Relaxed surfaces of CaPd3O4 (Pm-3n)

Miller indices refer to the conventional cell with roughly a = 5.7 Å. A slab's termination, or an adsorbate's site, needn't be the most stable one. Unless it was free, the lattice is the bulk crystal's, which may come from another functional.

A (211) slab (8 Ca, 32 O and 24 Pd atoms), relaxed in RPBE:
64
Lattice="8.3133 0 0 0 10.1817 0 0 0 24.6194" pbc="T T F"
O 2.102 4.316 7.673
O 6.212 9.407 7.673
Pd 7.316 0.765 8.226
Pd 0.998 5.856 8.226
Pd 2.068 2.586 8.726
O 4.143 2.563 8.696
O 4.171 7.654 8.696
Pd 6.246 7.677 8.726
O 0.009 2.476 8.789
Ca 4.037 5.086 8.757
O 8.304 7.567 8.789
Ca 4.277 10.177 8.757
Pd 7.275 4.163 9.256
Pd 1.038 9.254 9.256
O 2.12 0.77 9.788
O 6.193 5.861 9.788
O 6.222 0.855 9.987
O 2.092 5.946 9.987
Pd 5.171 2.577 10.472
Pd 3.142 7.668 10.472
Ca 0.029 1.697 11.11
O 4.141 4.245 11.082
Ca 8.284 6.788 11.11
O 4.173 9.336 11.082
O 0.014 4.233 11.206
Pd 2.064 4.235 11.173
Pd 6.25 9.326 11.173
O 8.3 9.324 11.206
Pd 3.122 0.836 11.649
Pd 5.192 5.927 11.649
O 2.073 2.507 12.319
O 6.23 2.584 12.301
O 6.24 7.598 12.319
O 2.084 7.675 12.301
Pd 7.278 4.255 12.971
Pd 1.035 9.346 12.971
O 4.17 0.858 13.413
Pd 6.22 0.856 13.446
Pd 2.093 5.946 13.446
O 4.143 5.949 13.413
O 8.297 0.846 13.538
Ca 4.186 3.394 13.509
O 0.016 5.937 13.538
Ca 4.127 8.485 13.509
Pd 1.014 2.514 14.148
Pd 7.299 7.605 14.148
O 2.065 4.236 14.632
O 6.248 9.326 14.632
O 6.277 4.32 14.831
O 2.036 9.411 14.831
Pd 3.119 0.928 15.364
Pd 5.195 6.019 15.364
O 4.166 2.614 15.831
O 4.148 7.705 15.831
Ca 8.193 0.005 15.863
Pd 6.224 2.505 15.893
O 8.299 2.528 15.924
Ca 0.12 5.096 15.863
O 0.014 7.619 15.924
Pd 2.089 7.596 15.893
Pd 3.159 4.326 16.393
Pd 5.154 9.417 16.393
O 6.258 0.775 16.946
O 2.055 5.865 16.946

A (211) slab with H added as an adsorbate (8 Ca, 1 H, 32 O and 24 Pd atoms), relaxed in RPBE with the first 34 atoms held:
65
Lattice="8.3133 0 0 0 10.1817 0 0 0 24.6194" pbc="T T F"
O 2.102 4.316 6.423
O 6.212 9.407 6.423
Pd 7.316 0.765 6.976
Pd 0.998 5.856 6.976
O 4.143 2.563 7.446
O 4.171 7.654 7.446
O 0.009 2.476 7.539
Pd 2.068 2.586 7.476
Ca 4.037 5.086 7.507
O 8.304 7.567 7.539
Pd 6.246 7.677 7.476
Ca 4.277 10.177 7.507
Pd 7.275 4.163 8.006
Pd 1.038 9.254 8.006
O 2.12 0.77 8.538
O 6.193 5.861 8.538
O 6.222 0.855 8.737
O 2.092 5.946 8.737
Pd 5.171 2.577 9.222
Pd 3.142 7.668 9.222
O 4.141 4.245 9.832
O 4.173 9.336 9.832
Ca 0.029 1.697 9.86
Pd 2.064 4.235 9.923
Ca 8.284 6.788 9.86
Pd 6.25 9.326 9.923
O 0.014 4.233 9.956
O 8.3 9.324 9.956
Pd 3.122 0.836 10.399
Pd 5.192 5.927 10.399
O 2.073 2.507 11.069
O 6.23 2.584 11.051
O 6.24 7.598 11.069
O 2.084 7.675 11.051
Pd 7.284 4.25 11.711
Pd 1.038 9.348 11.717
Pd 6.216 0.845 12.207
O 4.168 0.857 12.168
Pd 2.092 5.946 12.19
O 4.139 5.945 12.157
O 8.295 0.844 12.296
Ca 4.177 3.389 12.256
O 0.012 5.942 12.286
Ca 4.138 8.488 12.252
Pd 1.015 2.52 12.9
Pd 7.288 7.622 12.899
O 2.068 4.236 13.38
O 6.25 9.34 13.427
O 6.273 4.311 13.561
O 2.032 9.419 13.59
Pd 3.139 0.923 14.145
Pd 5.197 5.994 14.139
O 4.119 7.665 14.545
O 4.181 2.629 14.623
Ca 0.125 5.119 14.594
Ca 8.213 10.15 14.558
Pd 6.239 2.579 14.658
O 8.295 2.553 14.684
Pd 2.068 7.604 14.651
O 8.311 7.642 14.684
Pd 3.158 4.34 15.154
Pd 5.036 9.291 15.24
O 2.038 5.875 15.709
O 6.275 0.756 15.839
H 6.077 1.036 16.746

A (211) slab with H added as an adsorbate (8 Ca, 1 H, 32 O and 24 Pd atoms), relaxed in RPBE with the first 34 atoms held:
65
Lattice="8.3133 0 0 0 10.1817 0 0 0 24.6194" pbc="T T F"
O 2.102 4.316 6.423
O 6.212 9.407 6.423
Pd 7.316 0.765 6.976
Pd 0.998 5.856 6.976
O 4.143 2.563 7.446
O 4.171 7.654 7.446
O 0.009 2.476 7.539
Pd 2.068 2.586 7.476
Ca 4.037 5.086 7.507
O 8.304 7.567 7.539
Pd 6.246 7.677 7.476
Ca 4.277 10.177 7.507
Pd 7.275 4.163 8.006
Pd 1.038 9.254 8.006
O 2.12 0.77 8.538
O 6.193 5.861 8.538
O 6.222 0.855 8.737
O 2.092 5.946 8.737
Pd 5.171 2.577 9.222
Pd 3.142 7.668 9.222
O 4.141 4.245 9.832
O 4.173 9.336 9.832
Ca 0.029 1.697 9.86
Pd 2.064 4.235 9.923
Ca 8.284 6.788 9.86
Pd 6.25 9.326 9.923
O 0.014 4.233 9.956
O 8.3 9.324 9.956
Pd 3.122 0.836 10.399
Pd 5.192 5.927 10.399
O 2.073 2.507 11.069
O 6.23 2.584 11.051
O 6.24 7.598 11.069
O 2.084 7.675 11.051
Pd 7.278 4.255 11.723
Pd 1.033 9.336 11.73
O 4.162 0.861 12.163
Pd 6.207 0.855 12.189
O 4.135 5.95 12.155
Pd 2.087 5.951 12.2
O 8.295 0.845 12.273
Ca 4.192 3.401 12.262
O 8.309 5.938 12.337
Ca 4.099 8.487 12.27
Pd 1.036 2.508 12.875
Pd 7.218 7.608 12.897
O 2.096 4.224 13.373
O 6.219 9.337 13.38
O 6.278 4.307 13.592
O 2.038 9.401 13.627
Pd 3.118 0.92 14.138
Pd 5.202 5.99 14.155
Ca 8.203 0.152 14.573
O 4.17 2.614 14.589
Ca 0.172 4.903 14.563
O 4.164 7.695 14.589
O 0.004 2.532 14.674
Pd 6.217 2.51 14.663
Pd 2.151 7.607 14.755
O 8.302 7.762 14.791
Pd 3.182 4.321 15.175
Pd 5.142 9.427 15.168
H 7.809 7.532 15.599
O 6.261 0.78 15.716
O 2.044 5.849 15.737

A (211) slab with CO added as an adsorbate (1 C, 8 Ca, 33 O and 24 Pd atoms), relaxed in RPBE with the first 34 atoms held:
66
Lattice="8.3133 0 0 0 10.1817 0 0 0 24.6194" pbc="T T F"
O 2.102 4.316 6.423
O 6.212 9.407 6.423
Pd 7.316 0.765 6.976
Pd 0.998 5.856 6.976
O 4.143 2.563 7.446
O 4.171 7.654 7.446
O 0.009 2.476 7.539
Pd 2.068 2.586 7.476
Ca 4.037 5.086 7.507
O 8.304 7.567 7.539
Pd 6.246 7.677 7.476
Ca 4.277 10.177 7.507
Pd 7.275 4.163 8.006
Pd 1.038 9.254 8.006
O 2.12 0.77 8.538
O 6.193 5.861 8.538
O 6.222 0.855 8.737
O 2.092 5.946 8.737
Pd 5.171 2.577 9.222
Pd 3.142 7.668 9.222
O 4.141 4.245 9.832
O 4.173 9.336 9.832
Ca 0.029 1.697 9.86
Pd 2.064 4.235 9.923
Ca 8.284 6.788 9.86
Pd 6.25 9.326 9.923
O 0.014 4.233 9.956
O 8.3 9.324 9.956
Pd 3.122 0.836 10.399
Pd 5.192 5.927 10.399
O 2.073 2.507 11.069
O 6.23 2.584 11.051
O 6.24 7.598 11.069
O 2.084 7.675 11.051
Pd 7.28 4.256 11.719
Pd 1.036 9.346 11.718
O 4.166 0.858 12.169
Pd 6.219 0.857 12.217
Pd 2.094 5.948 12.191
O 4.142 5.944 12.158
O 8.295 0.847 12.286
Ca 4.189 3.396 12.254
O 0.013 5.945 12.289
Ca 4.138 8.489 12.256
Pd 1.015 2.523 12.89
Pd 7.29 7.61 12.906
O 2.072 4.239 13.373
O 6.213 9.327 13.443
O 6.286 4.315 13.576
O 2.055 9.411 13.568
Pd 3.123 0.945 14.099
Pd 5.209 6.003 14.116
O 4.166 7.7 14.542
Ca 8.23 0 14.591
Pd 6.244 2.506 14.636
O 4.186 2.618 14.575
Ca 0.129 5.098 14.609
Pd 2.093 7.59 14.63
O 0 2.555 14.665
O 0.022 7.623 14.672
Pd 3.177 4.332 15.135
Pd 5.197 9.389 15.259
O 6.386 0.797 15.713
O 2.069 5.868 15.689
C 4.383 9.506 16.952
O 3.931 9.62 18.003

A (211) slab with CO added as an adsorbate (1 C, 8 Ca, 33 O and 24 Pd atoms), relaxed in RPBE with the first 34 atoms held:
66
Lattice="8.3133 0 0 0 10.1817 0 0 0 24.6194" pbc="T T F"
O 2.102 4.316 6.423
O 6.212 9.407 6.423
Pd 7.316 0.765 6.976
Pd 0.998 5.856 6.976
O 4.143 2.563 7.446
O 4.171 7.654 7.446
O 0.009 2.476 7.539
Pd 2.068 2.586 7.476
Ca 4.037 5.086 7.507
O 8.304 7.567 7.539
Pd 6.246 7.677 7.476
Ca 4.277 10.177 7.507
Pd 7.275 4.163 8.006
Pd 1.038 9.254 8.006
O 2.12 0.77 8.538
O 6.193 5.861 8.538
O 6.222 0.855 8.737
O 2.092 5.946 8.737
Pd 5.171 2.577 9.222
Pd 3.142 7.668 9.222
O 4.141 4.245 9.832
O 4.173 9.336 9.832
Ca 0.029 1.697 9.86
Pd 2.064 4.235 9.923
Ca 8.284 6.788 9.86
Pd 6.25 9.326 9.923
O 0.014 4.233 9.956
O 8.3 9.324 9.956
Pd 3.122 0.836 10.399
Pd 5.192 5.927 10.399
O 2.073 2.507 11.069
O 6.23 2.584 11.051
O 6.24 7.598 11.069
O 2.084 7.675 11.051
Pd 7.278 4.258 11.718
Pd 1.029 9.343 11.724
O 4.159 0.866 12.148
Pd 6.224 0.844 12.199
Ca 4.184 3.379 12.246
Pd 2.094 5.941 12.191
O 4.14 5.956 12.16
O 8.294 0.843 12.295
O 0.016 5.93 12.283
Ca 4.142 8.521 12.277
Pd 1.015 2.516 12.902
Pd 7.3 7.609 12.888
O 2.07 4.232 13.382
O 6.282 9.306 13.414
O 6.273 4.351 13.571
O 1.998 9.391 13.596
Pd 5.183 6.05 14.108
Pd 3.107 0.908 14.238
Pd 6.224 2.547 14.638
O 4.179 2.658 14.555
Ca 0.107 5.088 14.615
Pd 2.048 7.563 14.622
O 4.101 7.727 14.565
Ca 8.172 10.18 14.629
O 8.296 2.561 14.668
O 8.298 7.598 14.673
Pd 3.166 4.344 15.149
Pd 5.011 9.529 15.189
O 6.264 0.844 15.676
O 2.041 5.86 15.694
C 3.435 0.143 16.138
O 2.889 0.24 17.17

A (211) slab with CO added as an adsorbate (1 C, 8 Ca, 33 O and 24 Pd atoms), relaxed in RPBE with the first 34 atoms held:
66
Lattice="8.3133 0 0 0 10.1817 0 0 0 24.6194" pbc="T T F"
O 2.102 4.316 6.423
O 6.212 9.407 6.423
Pd 7.316 0.765 6.976
Pd 0.998 5.856 6.976
O 4.143 2.563 7.446
O 4.171 7.654 7.446
O 0.009 2.476 7.539
Pd 2.068 2.586 7.476
Ca 4.037 5.086 7.507
O 8.304 7.567 7.539
Pd 6.246 7.677 7.476
Ca 4.277 10.177 7.507
Pd 7.275 4.163 8.006
Pd 1.038 9.254 8.006
O 2.12 0.77 8.538
O 6.193 5.861 8.538
O 6.222 0.855 8.737
O 2.092 5.946 8.737
Pd 5.171 2.577 9.222
Pd 3.142 7.668 9.222
O 4.141 4.245 9.832
O 4.173 9.336 9.832
Ca 0.029 1.697 9.86
Pd 2.064 4.235 9.923
Ca 8.284 6.788 9.86
Pd 6.25 9.326 9.923
O 0.014 4.233 9.956
O 8.3 9.324 9.956
Pd 3.122 0.836 10.399
Pd 5.192 5.927 10.399
O 2.073 2.507 11.069
O 6.23 2.584 11.051
O 6.24 7.598 11.069
O 2.084 7.675 11.051
Pd 7.277 4.255 11.694
Pd 1.032 9.352 11.729
O 4.124 5.921 12.135
O 4.167 0.852 12.188
Pd 6.215 0.856 12.247
Pd 2.073 5.95 12.185
O 8.29 0.848 12.331
Ca 4.176 3.362 12.251
O 8.302 5.959 12.285
Ca 4.134 8.504 12.274
Pd 1.016 2.541 12.886
Pd 7.257 7.638 12.925
O 2.075 4.24 13.357
O 6.246 4.301 13.5
O 6.216 9.368 13.535
O 2.021 9.42 13.611
Pd 5.106 5.933 14.054
Pd 3.183 0.916 14.158
O 4.04 7.552 14.47
O 4.221 2.625 14.634
Ca 0.09 5.134 14.598
Pd 2.028 7.543 14.614
Ca 8.212 10.145 14.594
O 0.027 2.654 14.661
Pd 6.308 2.662 14.696
O 8.275 7.658 14.706
Pd 3.129 4.294 15.149
Pd 5.008 9.222 15.36
O 1.999 5.824 15.683
O 6.665 1.196 16.26
C 5.681 0.413 16.531
O 5 0.205 17.536
